Relaxed point defects in SrGa12O19 (P63/mmc)

Each is one defect in a periodic cell, named by the atoms that it adds and removes. Nearby atoms may have rearranged, and its site needn't be the most stable one. Unless it was free, the lattice is the bulk crystal's, which may come from another functional.

One interstitial F atom (FGa72O114Sr6, charge -1), loosely relaxed in r2SCAN:
193
Lattice="8.6981 5.0218 0 0 10.0436 0 0 0 22.7789" pbc="T T T"
Ga 8.663 11.73 0.608
Ga 2.913 1.697 0.672
Ga 5.777 6.667 0.664
O 2.809 3.498 1.14
O 4.177 5.84 1.148
O 7.396 5.839 1.132
O 4.435 10.74 1.127
O 1.506 5.82 1.156
O 2.862 8.377 1.22
O 8.663 8.385 1.221
O 5.798 8.473 1.197
O 1.352 10.817 1.198
O 7.118 10.832 1.19
O 5.792 13.384 1.22
O 8.665 13.517 1.189
Ga 1.395 4.171 2.433
Ga 2.872 6.735 2.432
Ga 7.206 4.179 2.458
Ga 8.648 6.717 2.473
Ga 1.442 9.212 2.48
Ga 4.298 9.222 2.473
Ga 7.235 9.199 2.479
Ga 5.772 11.745 2.451
Ga 4.345 4.177 2.66
O 5.815 5.239 3.097
O 4.134 12.406 3.054
O 1.348 2.537 3.393
O 8.664 5.019 3.426
O 2.817 5.06 3.383
O 1.445 7.556 3.381
O 4.266 7.588 3.392
O 7.268 7.576 3.425
O 2.865 9.984 3.428
O 8.671 10.02 3.383
O 5.776 10.061 3.424
O 7.126 12.611 3.454
Ga 2.84 1.689 4.331
Ga 0.01 6.681 4.329
Ga 5.746 6.722 4.332
F 4.582 4.004 4.751
Ga 3.006 4.945 5.517
Ga 8.684 5.014 5.535
Ga 5.786 10.051 5.52
O 2.544 3.141 5.737
O 1.352 5.911 5.67
O 7.05 5.859 5.661
O 4.354 6.228 5.731
O 0.032 8.189 5.699
O 5.869 8.245 5.682
Sr 2.867 8.327 5.702
Sr 8.697 8.406 5.699
O 1.596 10.856 5.684
O 7.413 10.925 5.698
O 4.245 11.053 5.656
Sr 6.169 13.177 6.014
Ga 2.896 1.677 7.045
Ga 5.789 6.681 7.044
Ga 0.112 6.623 7.076
O 1.442 2.47 8.049
O 0.036 4.929 7.981
O 5.837 4.943 7.984
O 2.932 4.992 8.025
O 1.54 7.535 7.983
O 4.369 7.543 8.041
O 7.296 7.522 7.966
O 0.013 10.008 8.013
O 2.929 9.994 7.966
O 5.827 10.038 8.016
O 4.427 12.551 7.982
O 7.323 12.501 8.087
Ga 1.474 4.137 8.91
Ga 4.391 4.154 8.907
Ga 2.945 6.681 8.911
Ga 8.695 6.675 8.907
Ga 1.494 9.19 8.903
Ga 4.36 9.203 8.907
Ga 7.276 9.168 8.902
Ga 5.827 11.701 8.957
Ga 7.274 14.196 8.957
O 0.009 3.324 10.153
O 2.927 3.441 10.232
O 1.562 5.785 10.217
O 4.277 5.777 10.231
O 7.359 5.784 10.227
O 2.919 8.36 10.153
O 0.03 8.467 10.241
O 5.827 8.469 10.231
O 1.374 10.791 10.231
O 4.462 10.812 10.229
O 7.173 10.792 10.242
O 5.824 13.368 10.165
Ga 0.018 6.677 10.792
Ga 5.81 6.688 10.793
Ga 2.907 11.702 10.793
Ga 2.908 5.01 11.406
Ga 0.022 10.032 11.417
Ga 5.813 10.023 11.418
Ga 0.004 3.339 12.029
Ga 2.906 8.362 12.029
Ga 5.805 13.382 12.045
O 0.009 1.551 12.616
O 1.554 4.231 12.613
O 4.257 4.231 12.619
O 2.907 6.573 12.613
O 1.362 9.252 12.625
O 4.455 9.251 12.619
O 7.158 9.251 12.627
O 5.805 11.592 12.619
O 7.356 14.275 12.617
O 0.008 6.684 12.679
O 5.807 6.685 12.679
O 2.906 11.705 12.68
Ga 2.902 3.328 13.904
Ga 1.443 5.858 13.907
Ga 4.361 5.858 13.906
Ga 7.242 5.858 13.907
Ga 0.005 8.349 13.906
Ga 5.802 8.349 13.912
Ga 1.463 10.879 13.913
Ga 4.342 10.879 13.91
Ga 7.262 10.878 13.909
O 1.495 2.481 14.84
O 2.902 5.013 14.838
O 0.004 5.06 14.839
O 5.802 5.058 14.834
O 1.413 7.501 14.84
O 4.393 7.5 14.841
O 7.212 7.5 14.841
O 0.003 10.035 14.839
O 5.801 10.035 14.843
O 2.905 10.081 14.839
O 4.313 12.525 14.836
O 7.293 12.523 14.839
Ga 0.003 3.341 15.736
Ga 2.902 8.362 15.736
Ga 5.802 13.385 15.734
O 1.312 4.099 17.095
O 4.491 4.099 17.093
Ga 2.901 5.015 17.144
Sr 0 6.69 17.076
Sr 5.801 6.687 17.083
O 2.896 6.849 17.094
O 8.697 6.849 17.097
O 1.593 9.125 17.097
O 4.211 9.121 17.098
O 7.385 9.114 17.096
Ga 0.002 10.038 17.146
Ga 5.8 10.037 17.142
Sr 2.902 11.71 17.084
O 5.8 11.87 17.092
O 7.113 14.143 17.094
Ga 5.796 13.388 18.449
Ga 0 3.343 18.452
Ga 2.899 8.365 18.452
O 1.497 2.483 19.343
O 2.904 5.013 19.319
O 5.8 5.064 19.346
O 1.401 7.507 19.341
O 4.391 7.495 19.341
O 0 10.041 19.33
O 5.795 10.034 19.329
O 8.691 10.091 19.339
O 4.309 12.524 19.346
O 7.283 12.528 19.343
O 7.21 7.504 19.357
O 2.899 10.083 19.357
Ga 1.466 0.846 20.284
Ga 2.903 3.324 20.287
Ga 1.437 5.86 20.262
Ga 4.364 5.858 20.287
Ga 7.231 5.861 20.289
Ga 5.792 8.34 20.282
Ga 4.334 10.886 20.29
Ga 7.254 10.886 20.276
Ga 8.69 13.373 20.278
O 0.016 1.558 21.546
O 1.537 4.253 21.534
O 2.881 6.577 21.536
O 5.796 6.683 21.528
O 4.453 9.237 21.543
O 2.907 11.715 21.527
O 8.679 11.722 21.505
O 4.243 4.239 21.55
O 1.343 9.257 21.559
O 7.147 9.261 21.558
O 5.796 11.591 21.554
O 7.348 14.283 21.554
Ga 0.002 3.345 22.129
Ga 5.793 3.344 22.131
Ga 2.896 8.362 22.129
Ga 2.879 5.028 22.763
Ga 0.016 10.05 22.762
Ga 5.797 10.011 22.759

One interstitial F atom (FGa72O114Sr6, charge +1), loosely relaxed in r2SCAN:
193
Lattice="8.6981 5.0218 0 0 10.0436 0 0 0 22.7789" pbc="T T T"
Ga 2.901 1.691 0.601
Ga 0.006 6.701 0.601
Ga 5.803 6.704 0.595
O 1.355 0.787 1.214
O 0.013 3.365 1.248
O 5.786 3.361 1.236
O 2.912 3.477 1.198
O 1.557 5.823 1.2
O 4.261 5.816 1.196
O 7.356 5.817 1.192
O 0.006 8.497 1.192
O 5.805 8.492 1.188
O 4.453 10.842 1.196
O 7.157 10.825 1.184
O 2.905 8.374 1.252
Ga 7.212 4.172 2.411
Ga 4.362 9.181 2.448
Ga 0.015 1.731 2.455
Ga 1.462 4.198 2.49
Ga 4.364 4.228 2.489
Ga 2.886 6.717 2.496
Ga 1.466 9.188 2.468
Ga 7.266 9.223 2.477
Ga 5.799 11.732 2.453
O 1.464 2.538 3.404
O 4.419 2.576 3.433
O 0.012 4.979 3.416
O 2.908 5.047 3.43
O 5.826 4.983 3.427
O 8.673 5.031 3.401
O 1.482 7.58 3.447
O 4.318 7.557 3.418
O 7.307 7.578 3.414
O 2.922 9.978 3.397
O 5.79 10.055 3.414
O 7.204 12.575 3.367
Ga 3.004 11.664 4.177
Ga 5.813 6.713 4.301
Ga 8.662 11.706 4.303
Ga 8.455 14.905 5.345
O 1.785 1.483 5.701
F 3.089 3.442 5.698
O 1.294 5.977 5.707
O 4.544 5.963 5.714
O 7.131 6.03 5.664
O 5.775 8.233 5.697
Sr 3.063 8.305 5.675
Sr 8.583 8.425 5.697
O 1.502 10.111 5.748
Ga 5.794 10.059 5.731
O 7.417 10.847 5.697
O 4.245 11.058 5.701
O 8.435 13.127 5.656
Sr 5.771 13.352 5.715
Ga 2.911 5.249 5.941
Ga 5.834 6.72 7.089
Ga 8.676 11.728 7.071
Ga 3.008 11.674 7.222
O 2.92 5.059 7.942
O 1.498 7.578 7.935
O 1.483 2.563 7.989
O 4.431 2.591 7.957
O 0.024 4.991 7.977
O 5.824 4.995 7.958
O 8.695 5.05 8.034
O 4.325 7.562 7.976
O 7.319 7.588 7.958
O 2.945 9.996 8.007
O 5.801 10.065 7.974
O 7.212 12.579 7.992
Ga 0.029 1.707 8.904
Ga 1.449 4.195 8.927
Ga 4.403 4.226 8.934
Ga 7.258 4.195 8.913
Ga 2.894 6.756 8.925
Ga 1.453 9.214 8.877
Ga 4.369 9.191 8.945
Ga 7.278 9.224 8.909
Ga 5.821 11.747 8.942
O 0.014 3.362 10.139
O 5.813 3.37 10.144
O 2.91 8.387 10.139
O 1.375 0.806 10.203
O 2.929 3.494 10.18
O 1.57 5.822 10.179
O 4.26 5.823 10.184
O 7.351 5.827 10.212
O 0.015 8.49 10.207
O 5.81 8.499 10.197
O 7.167 10.828 10.201
O 4.47 10.86 10.195
Ga 2.911 1.7 10.788
Ga 0.013 6.71 10.785
Ga 5.811 6.709 10.792
Ga 0.014 0.019 11.394
Ga 2.913 5.04 11.403
Ga 5.812 10.058 11.41
Ga 0.007 3.358 12.032
Ga 5.812 3.365 12.038
Ga 2.904 8.388 12.033
O 0.011 1.573 12.599
O 1.56 4.259 12.584
O 4.261 4.263 12.59
O 7.363 4.26 12.598
O 2.909 6.598 12.587
O 1.359 9.286 12.596
O 4.457 9.285 12.59
O 7.157 9.277 12.596
O 5.814 11.618 12.596
O 2.914 1.7 12.656
O 0.014 6.707 12.655
O 5.802 6.715 12.66
Ga 1.471 0.863 13.893
Ga 2.909 3.353 13.894
Ga 1.447 5.881 13.894
Ga 4.37 5.884 13.896
Ga 7.246 5.881 13.893
Ga 0.01 8.373 13.89
Ga 5.806 8.371 13.897
Ga 4.347 10.908 13.894
Ga 7.272 10.904 13.895
O 0.011 0.018 14.832
O 1.497 2.509 14.814
O 4.325 2.511 14.812
O 2.908 5.04 14.82
O 0.011 5.08 14.814
O 5.808 5.083 14.815
O 1.424 7.53 14.811
O 4.392 7.531 14.815
O 7.22 7.527 14.816
O 2.91 10.108 14.814
O 5.808 10.062 14.825
O 7.298 12.55 14.815
Ga 0.009 3.365 15.725
Ga 5.809 3.368 15.725
Ga 2.907 8.39 15.724
Ga 0.01 0.022 17.042
Sr 2.909 1.698 17.086
O 0.013 1.854 17.08
O 1.322 4.126 17.084
O 4.495 4.124 17.083
O 7.122 4.126 17.081
Ga 2.908 5.043 17.09
Sr 0.011 6.719 17.085
Sr 5.809 6.717 17.085
O 2.908 6.875 17.083
O 1.597 9.146 17.08
O 4.222 9.148 17.081
O 7.396 9.146 17.08
Ga 5.808 10.064 17.057
O 5.808 11.898 17.08
Ga 0.01 3.368 18.44
Ga 5.807 3.367 18.44
Ga 2.908 8.389 18.439
O 0.01 0.016 19.348
O 2.907 5.04 19.344
O 7.224 7.527 19.349
O 5.807 10.06 19.342
O 1.494 2.508 19.353
O 4.322 2.509 19.355
O 0.01 5.083 19.351
O 5.807 5.081 19.351
O 1.425 7.53 19.356
O 4.393 7.528 19.35
O 2.908 10.104 19.351
O 7.292 12.551 19.35
Ga 1.469 0.86 20.269
Ga 2.906 3.352 20.274
Ga 1.446 5.882 20.273
Ga 4.368 5.881 20.271
Ga 7.246 5.88 20.267
Ga 0.007 8.373 20.268
Ga 5.808 8.372 20.263
Ga 4.346 10.902 20.267
Ga 7.268 10.903 20.268
O 2.905 1.69 21.513
O 0.008 6.713 21.512
O 5.809 6.712 21.507
O 0.012 1.572 21.578
O 1.556 4.26 21.577
O 4.254 4.26 21.572
O 7.355 4.256 21.576
O 2.909 6.592 21.577
O 1.36 9.281 21.58
O 4.454 9.278 21.575
O 7.156 9.277 21.57
O 5.806 11.613 21.571
Ga 0.007 3.362 22.134
Ga 5.8 3.358 22.122
Ga 2.905 8.378 22.134
Ga 0.009 0.015 22.76
Ga 2.908 5.035 22.769
Ga 5.806 10.052 22.754

One interstitial F atom (FGa72O114Sr6, atomic moments summing to 0.9 μB), loosely relaxed in r2SCAN:
193
Lattice="8.6981 5.0218 0 0 10.0436 0 0 0 22.7789" pbc="T T T"
Ga 2.894 1.675 0.637
Ga 5.782 6.681 0.628
Ga 8.679 11.716 0.61
O 2.851 3.466 1.171
O 1.517 5.801 1.174
O 4.227 5.8 1.18
O 7.347 5.798 1.188
O 2.872 8.361 1.229
O 8.674 8.366 1.242
O 5.798 8.481 1.186
O 1.337 10.812 1.205
O 4.433 10.774 1.162
O 7.126 10.825 1.199
O 8.669 13.505 1.202
O 5.787 13.38 1.251
Ga 4.309 9.2 2.449
Ga 1.411 4.169 2.48
Ga 7.193 4.177 2.484
Ga 2.891 6.702 2.47
Ga 8.668 6.707 2.477
Ga 1.437 9.177 2.467
Ga 7.239 9.186 2.475
Ga 5.783 11.735 2.47
Ga 4.316 4.165 2.566
O 4.242 12.465 3.244
O 1.37 2.518 3.418
O 2.841 5.037 3.389
O 5.772 5.036 3.355
O 8.676 5.011 3.436
O 1.468 7.539 3.403
O 7.262 7.547 3.411
O 4.301 7.574 3.38
O 2.869 9.952 3.414
O 5.774 10.047 3.427
O 8.665 9.994 3.415
O 7.176 12.582 3.444
Ga 0.011 6.682 4.311
Ga 5.749 6.713 4.333
Ga 2.851 11.66 4.286
F 4.262 3.951 5.195
Ga 8.695 5.041 5.547
Ga 5.778 10.074 5.541
O 1.297 5.905 5.699
O 7.062 5.882 5.678
O 4.358 6.332 5.748
O 0.069 8.217 5.691
O 5.941 8.272 5.68
Sr 2.863 8.392 5.675
Sr 8.582 8.438 5.667
O 1.597 10.909 5.686
O 4.194 11.008 5.665
O 7.392 10.969 5.696
O 2.517 3.111 5.78
Ga 2.954 5.116 5.844
Sr 6.221 13.254 5.884
Ga 0.074 6.654 7.083
Ga 5.801 6.714 7.056
Ga 2.931 11.644 7.097
O 2.932 5.006 7.931
O 1.457 2.485 8.001
O 0.027 4.94 7.964
O 5.823 4.957 7.955
O 1.541 7.531 7.967
O 7.312 7.535 7.961
O 0.017 10.018 7.989
O 2.923 9.957 7.97
O 5.818 10.042 7.995
O 7.297 12.537 8.034
O 4.423 12.552 7.951
O 4.381 7.552 8.058
Ga 0.014 1.662 8.894
Ga 1.461 4.145 8.899
Ga 4.395 4.151 8.888
Ga 2.947 6.704 8.916
Ga 1.475 9.176 8.906
Ga 4.365 9.202 8.926
Ga 7.274 9.178 8.898
Ga 5.83 11.71 8.922
Ga 7.259 14.221 8.929
O 0.022 3.329 10.134
O 5.822 13.373 10.137
O 2.928 3.453 10.179
O 1.576 5.779 10.174
O 4.27 5.77 10.189
O 7.358 5.786 10.203
O 2.914 8.361 10.153
O 0.031 8.468 10.212
O 5.834 8.475 10.219
O 1.371 10.807 10.203
O 4.463 10.819 10.207
O 7.177 10.804 10.211
Ga 0.027 6.677 10.776
Ga 5.809 6.686 10.777
Ga 2.909 11.71 10.781
Ga 2.917 5.005 11.393
Ga 0.022 10.033 11.401
Ga 5.821 10.031 11.406
Ga 0.009 3.337 12.019
Ga 2.909 8.363 12.034
Ga 5.813 13.38 12.028
O 0.01 1.549 12.596
O 1.562 4.229 12.585
O 4.262 4.229 12.591
O 2.912 6.568 12.588
O 1.362 9.258 12.606
O 4.461 9.257 12.6
O 7.163 9.252 12.606
O 5.814 11.592 12.599
O 7.362 14.274 12.595
O 0.018 6.683 12.655
O 5.806 6.683 12.656
O 2.909 11.711 12.657
Ga 2.907 3.326 13.893
Ga 1.448 5.856 13.889
Ga 4.368 5.856 13.892
Ga 7.245 5.856 13.892
Ga 0.009 8.347 13.894
Ga 5.806 8.347 13.897
Ga 1.467 10.879 13.898
Ga 4.347 10.879 13.895
Ga 7.271 10.876 13.897
O 1.495 2.482 14.819
O 2.907 5.012 14.818
O 0.012 5.056 14.818
O 5.806 5.054 14.814
O 1.423 7.502 14.815
O 4.393 7.501 14.819
O 7.216 7.499 14.821
O 0.006 10.035 14.828
O 5.807 10.035 14.829
O 2.908 10.081 14.821
O 4.32 12.525 14.816
O 7.297 12.522 14.822
Ga 0.006 3.34 15.727
Ga 2.905 8.362 15.727
Ga 5.805 13.384 15.726
O 0.004 1.827 17.088
O 1.317 4.096 17.088
O 4.491 4.1 17.086
Ga 2.902 5.015 17.124
Sr 0.009 6.689 17.082
Sr 5.801 6.686 17.085
O 2.897 6.847 17.087
O 1.59 9.12 17.087
O 4.214 9.118 17.088
O 7.391 9.121 17.086
Ga 0.002 10.038 17.108
Ga 5.801 10.037 17.106
Sr 2.902 11.712 17.086
O 5.797 11.871 17.086
O 7.111 14.146 17.086
Ga 0 3.344 18.448
Ga 2.899 8.365 18.448
Ga 5.797 13.388 18.447
O 2.898 5.015 19.337
O 4.386 7.501 19.348
O 5.795 10.039 19.338
O 8.695 10.088 19.344
O 4.306 12.527 19.35
O 7.284 12.53 19.346
O 8.695 15.062 19.343
O 1.486 2.483 19.354
O 5.797 5.062 19.352
O 1.407 7.508 19.351
O 7.208 7.506 19.352
O 2.895 10.084 19.353
Ga 2.897 3.327 20.284
Ga 1.434 5.862 20.275
Ga 4.359 5.86 20.283
Ga 7.231 5.863 20.282
Ga 5.794 8.349 20.275
Ga 1.459 10.885 20.284
Ga 4.332 10.885 20.28
Ga 7.256 10.886 20.272
Ga 8.692 13.374 20.278
O 5.795 6.69 21.52
O 2.895 11.711 21.524
O 8.685 11.717 21.51
O 1.541 4.243 21.558
O 4.241 4.238 21.569
O 2.891 6.572 21.562
O 8.695 6.576 21.572
O 1.34 9.26 21.573
O 4.447 9.251 21.557
O 7.147 9.263 21.565
O 5.794 11.598 21.567
O 7.342 14.281 21.572
Ga 5.79 3.344 22.148
Ga 2.895 8.362 22.129
Ga 8.697 8.367 22.138
Ga 2.885 5.017 22.775
Ga 8.69 5.018 22.77
Ga 5.795 10.033 22.757

Zn in place of one Ga atom (Ga71O114Sr6Zn, charge -1), loosely relaxed in r2SCAN:
192
Lattice="8.6981 5.0218 0 0 10.0436 0 0 0 22.7789" pbc="T T T"
Zn 0.001 0.001 -0.001
Ga 2.9 5.022 -0.001
Ga 5.799 10.043 -0.001
Ga 2.898 1.673 0.64
Ga 0 6.697 0.64
Ga 5.801 6.695 0.64
O 0.001 3.358 1.25
O 2.9 3.47 1.206
O 1.557 5.798 1.205
O 4.244 5.798 1.205
O 2.909 8.364 1.249
O 5.8 8.492 1.205
O 4.456 10.819 1.205
O 7.143 10.819 1.206
O 1.393 0.804 1.273
O 7.306 5.825 1.272
O 0.001 8.435 1.273
O 5.791 13.386 1.25
Ga 0.001 1.679 2.47
Ga 1.439 4.176 2.491
Ga 4.364 4.178 2.491
Ga 7.245 4.182 2.469
Ga 2.899 6.71 2.491
Ga 1.456 9.203 2.471
Ga 4.337 9.2 2.491
Ga 7.262 9.198 2.491
Ga 5.801 11.732 2.491
O 1.394 2.547 3.446
O 0.001 4.989 3.414
O 2.9 5.022 3.444
O 5.797 4.954 3.445
O 4.322 7.549 3.413
O 1.511 7.563 3.445
O 7.306 7.568 3.444
O 2.904 9.976 3.445
O 5.8 10.043 3.443
O 4.378 12.57 3.413
O 7.19 12.585 3.445
O 0.001 0 3.457
Ga 0.001 6.703 4.318
Ga 5.806 6.692 4.318
Ga 2.894 11.713 4.318
Ga 0.001 0 5.573
Ga 2.901 5.022 5.639
Ga 5.8 10.044 5.638
O 2.909 3.189 5.692
Sr 5.798 3.347 5.682
Sr 0.001 3.351 5.682
O 1.308 5.931 5.692
O 4.484 5.944 5.691
O 7.11 5.94 5.688
O 0.002 8.209 5.688
O 5.791 8.211 5.691
Sr 2.902 8.368 5.681
O 1.591 10.959 5.688
O 4.217 10.97 5.692
O 7.392 10.951 5.691
Ga 5.799 6.696 7.05
Ga 2.901 1.674 7.05
Ga 0.001 6.696 7.05
O 0.002 0 7.968
O 1.414 2.533 7.962
O 4.386 2.531 7.967
O 0.001 4.981 7.967
O 2.901 5.022 7.967
O 5.799 4.979 7.962
O 1.489 7.553 7.962
O 4.315 7.553 7.966
O 7.286 7.556 7.962
O 2.902 10.001 7.963
O 5.8 10.044 7.967
O 7.212 12.575 7.961
Ga 0.001 1.684 8.885
Ga 1.44 4.178 8.889
Ga 4.362 4.179 8.889
Ga 7.241 4.18 8.884
Ga 2.901 6.709 8.889
Ga 1.46 9.202 8.885
Ga 4.339 9.2 8.889
Ga 7.261 9.2 8.89
Ga 5.8 11.73 8.889
O 0.001 3.348 10.126
O 5.8 3.348 10.126
O 2.9 8.37 10.126
O 1.353 0.781 10.191
O 2.9 3.462 10.191
O 1.55 5.802 10.192
O 4.252 5.802 10.191
O 7.347 5.802 10.191
O 0.001 8.483 10.191
O 5.8 8.484 10.191
O 4.449 10.824 10.191
O 7.151 10.824 10.191
Ga 2.9 1.674 10.768
Ga 0.001 6.697 10.768
Ga 5.8 6.696 10.768
Ga 0.001 0 11.389
Ga 2.9 5.022 11.389
Ga 5.8 10.044 11.389
Ga 0.001 3.348 12.009
Ga 5.8 3.348 12.009
Ga 2.9 8.37 12.009
O 0.001 1.562 12.586
O 1.549 4.241 12.586
O 4.251 4.242 12.586
O 7.347 4.241 12.586
O 2.9 6.582 12.586
O 1.353 9.263 12.585
O 4.448 9.264 12.586
O 7.15 9.264 12.585
O 5.8 11.604 12.586
O 2.899 1.674 12.65
O 0 6.696 12.65
O 5.8 6.696 12.651
Ga 1.459 0.843 13.892
Ga 2.899 3.336 13.888
Ga 1.439 5.866 13.888
Ga 4.36 5.865 13.888
Ga 7.24 5.864 13.892
Ga 0 8.36 13.892
Ga 5.799 8.357 13.888
Ga 4.338 10.887 13.888
Ga 7.26 10.888 13.888
O 0.001 0 14.808
O 1.488 2.491 14.815
O 4.314 2.491 14.81
O 2.9 5.022 14.81
O 0 5.063 14.809
O 5.798 5.065 14.815
O 1.414 7.511 14.815
O 4.385 7.512 14.811
O 7.211 7.513 14.815
O 5.799 10.044 14.81
O 2.901 10.087 14.815
O 7.286 12.533 14.815
Ga 0.001 3.349 15.727
Ga 5.799 3.348 15.727
Ga 2.9 8.37 15.727
Sr 2.903 1.676 17.096
O 0.001 1.835 17.089
O 1.308 4.115 17.086
O 4.483 4.097 17.086
O 7.11 4.106 17.09
Ga 2.9 5.022 17.14
Sr 0.001 6.693 17.097
Sr 5.798 6.697 17.098
O 2.909 6.855 17.086
O 1.589 9.126 17.09
O 4.217 9.121 17.086
O 7.392 9.135 17.086
Ga 5.799 10.044 17.14
O 5.791 11.876 17.086
Ga 0 0.001 17.205
Ga 0 3.341 18.459
Ga 5.805 3.352 18.459
Ga 2.893 8.374 18.459
O 0 0.001 19.322
O 1.51 2.481 19.331
O 2.899 5.022 19.335
O 5.796 5.089 19.333
O 1.394 7.497 19.334
O 7.189 7.503 19.333
O 5.799 10.044 19.335
O 2.903 10.111 19.333
O 7.305 12.519 19.332
O 4.322 2.495 19.366
O 0 5.055 19.365
O 4.378 7.516 19.364
Ga 1.455 0.841 20.307
Ga 2.898 3.333 20.287
Ga 1.437 5.868 20.287
Ga 4.363 5.865 20.287
Ga 7.243 5.863 20.309
Ga 0 8.364 20.308
Ga 5.8 8.355 20.287
Ga 4.335 10.887 20.287
Ga 7.261 10.889 20.287
O 0.001 1.608 21.506
O 2.908 1.679 21.529
O 0.001 6.686 21.529
O 5.791 6.701 21.528
O 1.393 9.24 21.507
O 7.306 14.26 21.505
O 1.556 4.246 21.573
O 4.243 4.246 21.573
O 2.901 6.574 21.573
O 4.456 9.268 21.573
O 7.143 9.268 21.573
O 5.799 11.595 21.573
Ga 0.001 3.345 22.138
Ga 5.8 3.349 22.138
Ga 2.899 8.371 22.137

Zn in place of one Ga atom (Ga71O114Sr6Zn, charge +1, atomic moments summing to 1.8 μB), relaxed in r2SCAN:
192
Lattice="8.6981 5.0218 0 0 10.0436 0 0 0 22.7789" pbc="T T T"
Ga 2.899 1.674 0.62
Ga 0 6.695 0.62
Ga 5.799 6.696 0.62
O 1.35 0.779 1.191
O 2.899 3.463 1.191
O 1.55 5.8 1.191
O 4.249 5.801 1.19
O 7.349 5.801 1.191
O 0 8.485 1.191
O 5.799 8.485 1.191
O 4.449 10.823 1.191
O 7.149 10.822 1.191
O 0 3.348 1.254
O 5.799 3.347 1.251
O 2.899 8.369 1.251
Ga 0.001 1.686 2.491
Ga 1.439 4.178 2.491
Ga 4.36 4.178 2.49
Ga 2.901 6.708 2.49
Ga 1.461 9.2 2.49
Ga 4.339 9.2 2.49
Ga 7.26 9.2 2.491
Ga 5.799 11.73 2.49
Ga 7.238 14.221 2.49
O 0 -0.001 3.426
O 1.412 2.532 3.417
O 4.389 2.533 3.416
O 0 4.976 3.418
O 2.9 5.022 3.426
O 5.799 4.976 3.416
O 1.489 7.555 3.416
O 4.312 7.554 3.416
O 7.288 7.555 3.417
O 2.9 9.998 3.417
O 5.799 10.044 3.426
O 7.211 12.576 3.416
Ga 0.002 6.694 4.317
Ga 5.8 6.695 4.317
Ga 2.901 11.716 4.317
O 1.587 0.921 5.687
O 2.894 3.187 5.687
Sr 0.005 3.345 5.685
Ga 2.898 5.023 5.677
Ga 8.696 5.023 5.677
O 1.308 5.941 5.688
O 4.487 5.943 5.687
O 7.106 5.94 5.687
O 5.794 8.209 5.687
Sr 2.903 8.368 5.685
Ga 5.797 10.045 5.679
O 4.207 10.962 5.688
O 7.385 10.966 5.688
O 8.694 13.23 5.688
Sr 5.805 13.39 5.686
Ga 0.002 6.694 7.055
Ga 5.801 6.695 7.055
Ga 2.902 11.716 7.055
O 1.414 2.531 7.963
O 4.387 2.533 7.963
O 0.001 4.978 7.962
O 2.901 5.022 7.952
O 5.801 4.979 7.964
O 1.488 7.554 7.963
O 4.315 7.553 7.964
O 7.288 7.554 7.962
O 0.001 10.043 7.952
O 2.9 10 7.964
O 5.799 10.044 7.952
O 7.214 12.574 7.964
Ga 0.002 1.685 8.885
Ga 1.441 4.178 8.884
Ga 4.361 4.179 8.886
Ga 2.901 6.708 8.886
Ga 1.461 9.2 8.886
Ga 4.34 9.2 8.886
Ga 7.26 9.2 8.885
Ga 5.8 11.729 8.886
Ga 7.24 14.221 8.886
O 0.001 3.348 10.13
O 5.8 3.348 10.128
O 2.901 8.369 10.128
O 1.348 0.78 10.192
O 2.898 3.464 10.191
O 1.551 5.798 10.191
O 4.25 5.8 10.19
O 7.352 5.802 10.192
O 0.001 8.485 10.19
O 5.802 8.486 10.191
O 4.451 10.822 10.189
O 7.149 10.82 10.191
Ga 2.9 1.674 10.752
Ga 0.001 6.695 10.752
Ga 5.8 6.696 10.752
Ga 0.001 0.002 11.384
Ga 2.899 5.02 11.384
Ga 5.801 10.042 11.384
Ga 0.001 3.347 12.002
Ga 5.799 3.348 12.003
Ga 2.9 8.369 12.002
O 0.001 1.563 12.613
O 2.896 1.676 12.647
O 1.547 4.24 12.612
O 4.249 4.244 12.594
O 2.902 6.578 12.592
O 0.002 6.691 12.648
O 5.804 6.697 12.648
O 1.349 9.263 12.594
O 4.449 9.266 12.592
O 7.154 9.261 12.611
O 5.797 11.601 12.593
O 7.351 14.285 12.592
Ga 2.907 3.333 13.879
Ga 1.444 5.87 13.877
Ga 4.36 5.865 13.874
Ga 7.235 5.857 13.876
Ga 0 8.357 13.874
Ga 5.79 8.358 13.879
Ga 1.466 10.881 13.879
Ga 4.338 10.887 13.876
Ga 7.254 10.894 13.879
O 0.001 0.002 14.839
O 2.898 5.019 14.839
O 5.795 5.064 14.81
O 1.411 7.514 14.811
O 4.383 7.506 14.81
O 5.801 10.042 14.836
O 2.904 10.085 14.813
O 4.315 12.529 14.813
O 7.289 12.538 14.81
O 1.536 2.46 14.856
O 0.001 5.123 14.857
O 7.16 7.481 14.858
Ga 2.901 8.368 15.713
Zn 8.697 8.37 15.715
Ga 5.8 13.391 15.713
Ga 2.928 5.037 17.027
Ga 0.001 10.011 17.024
Ga 5.773 10.059 17.045
O 1.32 4.116 17.118
O 4.495 4.103 17.077
O 7.106 4.103 17.077
Sr 5.784 6.688 17.102
O 8.69 6.842 17.118
O 2.899 6.861 17.077
O 1.593 9.121 17.076
O 4.206 9.124 17.077
O 7.373 9.134 17.12
Sr 2.921 11.703 17.093
Sr 8.696 11.735 17.101
O 5.799 11.883 17.076
Ga 5.799 3.348 18.458
Ga 2.899 8.369 18.457
Ga 8.694 8.372 18.479
O -0.001 0.007 19.338
O 1.49 2.487 19.333
O 4.306 2.486 19.342
O 2.893 5.019 19.337
O 0 5.072 19.337
O 5.797 5.071 19.343
O 1.407 7.51 19.343
O 4.39 7.508 19.343
O 7.204 7.507 19.338
O 5.801 10.042 19.335
O 2.899 10.094 19.341
O 7.291 12.531 19.343
Ga 2.901 3.335 20.283
Ga 1.44 5.869 20.285
Ga 4.358 5.864 20.281
Ga 7.235 5.861 20.285
Ga -0.001 8.359 20.282
Ga 5.794 8.358 20.285
Ga 1.461 10.885 20.284
Ga 4.338 10.887 20.282
Ga 7.256 10.89 20.285
O 2.897 1.676 21.509
O -0.001 6.693 21.509
O 5.8 6.698 21.509
O 0 1.562 21.565
O 1.546 4.241 21.565
O 4.249 4.243 21.567
O 7.347 4.241 21.568
O 2.9 6.581 21.568
O 1.35 9.264 21.568
O 4.447 9.265 21.567
O 7.15 9.263 21.565
O 5.797 11.603 21.567
Ga -0.001 3.348 22.158
Ga 5.798 3.348 22.154
Ga 2.899 8.37 22.154
Ga 0 0.001 22.775
Ga 2.898 5.021 22.774
Ga 5.799 10.043 22.775
